Relaxed surfaces of ScPdZn (Cmcm)

Miller indices refer to the conventional cell with roughly a = 4.3 Å, b = 9.2 Å, c = 5.3 Å. A slab's termination, or an adsorbate's site, needn't be the most stable one. Unless it was free, the lattice is the bulk crystal's, which may come from another functional.

A (130) slab (10 Pd, 10 Sc and 10 Zn atoms), relaxed in r2SCAN:
30
Lattice="5.2522 0 0 0 7.8632 0 0 0 25.8616" pbc="T T F"
Pd 1.313 4.695 7.677
Sc 1.313 1.899 7.79
Zn 2.663 6.952 7.981
Zn 5.215 6.952 7.981
Sc 3.939 4.135 8.318
Pd 3.939 1.323 8.492
Pd 1.313 0.318 9.953
Sc 1.313 5.383 10.159
Zn 2.632 2.558 10.443
Zn 5.247 2.558 10.443
Sc 3.939 7.595 10.772
Pd 3.939 4.794 10.966
Pd 1.313 3.769 12.427
Sc 1.313 0.992 12.637
Zn 0 6.036 12.931
Zn 2.626 6.036 12.931
Sc 3.939 3.217 13.225
Pd 3.939 0.44 13.435
Pd 1.313 7.278 14.895
Sc 1.313 4.477 15.09
Zn 0.006 1.651 15.418
Zn 2.62 1.651 15.418
Sc 3.939 6.689 15.702
Pd 3.939 3.891 15.908
Pd 1.313 2.886 17.37
Sc 1.313 0.074 17.543
Zn 0.037 5.121 17.88
Zn 2.589 5.121 17.88
Sc 3.939 2.31 18.072
Pd 3.939 7.377 18.185

A (001) slab (12 Pd, 12 Sc and 12 Zn atoms), relaxed in r2SCAN:
36
Lattice="4.268 0 0 0 9.1312 0 0 0 30.6567" pbc="T T F"
Zn 0 9.084 7.668
Pd 2.134 0.914 8.818
Sc 0 2.705 8.807
Sc 2.134 7.296 8.814
Pd 0 5.598 8.904
Zn 2.134 4.528 9.946
Zn 0 0.127 10.227
Sc 2.134 1.906 11.422
Pd 0 3.678 11.355
Sc 0 6.458 11.401
Pd 2.134 8.24 11.393
Zn 2.134 4.587 12.657
Zn 0 9.077 12.785
Pd 2.134 0.887 14.038
Sc 0 2.682 13.997
Pd 0 5.443 14.004
Sc 2.134 7.249 14.024
Zn 2.134 4.543 15.279
Zn 0 0.022 15.377
Pd 0 3.678 16.619
Sc 0 6.448 16.633
Sc 2.134 1.884 16.659
Pd 2.134 8.253 16.652
Zn 2.134 4.62 17.871
Zn 0 9.11 17.999
Sc 0 2.66 19.235
Pd 2.134 0.888 19.302
Pd 0 5.457 19.264
Sc 2.134 7.239 19.256
Zn 2.134 4.438 20.43
Zn 0 0.038 20.711
Sc 2.134 1.861 21.849
Pd 0 3.651 21.839
Sc 0 6.401 21.843
Pd 2.134 8.098 21.753
Zn 2.134 4.613 22.989

A (010) slab (6 Pd, 6 Sc and 6 Zn atoms), relaxed in r2SCAN with the first 6 atoms held:
18
Lattice="4.268 0 0 0 5.2522 0 0 0 27.7193" pbc="T T F"
Zn 2.134 0 12.016
Zn 2.134 2.626 12.016
Pd 0 3.939 12.893
Sc 0 1.313 13.907
Sc 2.134 3.939 14.69
Pd 2.134 1.313 15.704
Zn 0 0.047 7.642
Zn 0 2.579 7.642
Pd 2.134 3.939 8.311
Sc 2.134 1.313 9.314
Sc 0 3.939 10.139
Pd 0 1.313 11.107
Zn 0 2.642 16.527
Zn 0 5.236 16.527
Pd 2.134 3.939 17.511
Sc 2.134 1.313 18.476
Sc 0 3.939 19.175
Pd 0 1.313 20.075

A (021) slab (10 Pd, 10 Sc and 10 Zn atoms), relaxed in r2SCAN with the first 15 atoms held:
30
Lattice="4.268 0 0 2.134 6.9592 0 0 0 31.5628" pbc="T T F"
Pd 4.268 2.58 12.42
Zn 2.134 1.013 12.619
Pd 2.134 6.406 12.818
Sc 2.134 3.759 13.776
Zn 4.268 5.991 14.341
Sc 4.268 1.263 14.907
Pd 2.134 5.575 15.865
Zn 4.268 4.009 16.064
Pd 2.134 2.442 16.263
Sc 4.268 6.754 17.221
Zn 4.268 2.027 17.787
Sc 2.134 4.258 18.353
Pd 2.134 1.611 19.311
Zn 4.268 0.045 19.51
Pd 4.268 5.437 19.709
Zn 4.268 0.229 7.65
Sc 2.134 2.193 8.147
Pd 4.268 6.46 8.935
Zn 2.134 4.96 9.171
Pd 4.268 3.373 9.348
Sc 4.268 0.743 10.347
Zn 2.134 2.997 10.902
Sc 4.268 5.204 11.443
Sc 4.268 2.806 20.684
Zn 2.134 5.006 21.213
Sc 2.134 0.34 21.773
Pd 4.268 4.659 22.807
Pd 4.268 1.539 23.041
Zn 2.134 3.05 23.036
Sc 2.134 5.917 23.88

A (011) slab (10 Pd, 10 Sc and 10 Zn atoms), relaxed in r2SCAN:
30
Lattice="4.268 0 0 0 10.534 0 0 0 25.4069" pbc="T T F"
Pd 0 4.069 7.743
Sc 2.134 10.158 8.068
Zn 2.134 2.664 8.186
Zn 0 8.017 8.216
Sc 2.134 5.647 8.417
Pd 0 1.195 8.799
Pd 2.134 8.026 9.722
Sc 0 3.612 10.259
Zn 2.134 1.279 10.433
Zn 0 6.618 10.457
Sc 0 9.607 10.619
Pd 2.134 5.195 11.121
Pd 0 1.458 12.029
Sc 2.134 7.575 12.508
Zn 2.134 0.03 12.703
Zn 0 5.297 12.703
Sc 2.134 3.018 12.899
Pd 0 9.135 13.378
Pd 2.134 5.398 14.286
Sc 0 0.986 14.788
Zn 0 3.975 14.95
Zn 2.134 9.314 14.974
Sc 0 6.981 15.148
Pd 2.134 2.567 15.685
Pd 0 9.398 16.608
Sc 2.134 4.946 16.99
Zn 0 2.576 17.191
Zn 2.134 7.93 17.221
Sc 2.134 0.435 17.339
Pd 0 6.524 17.664
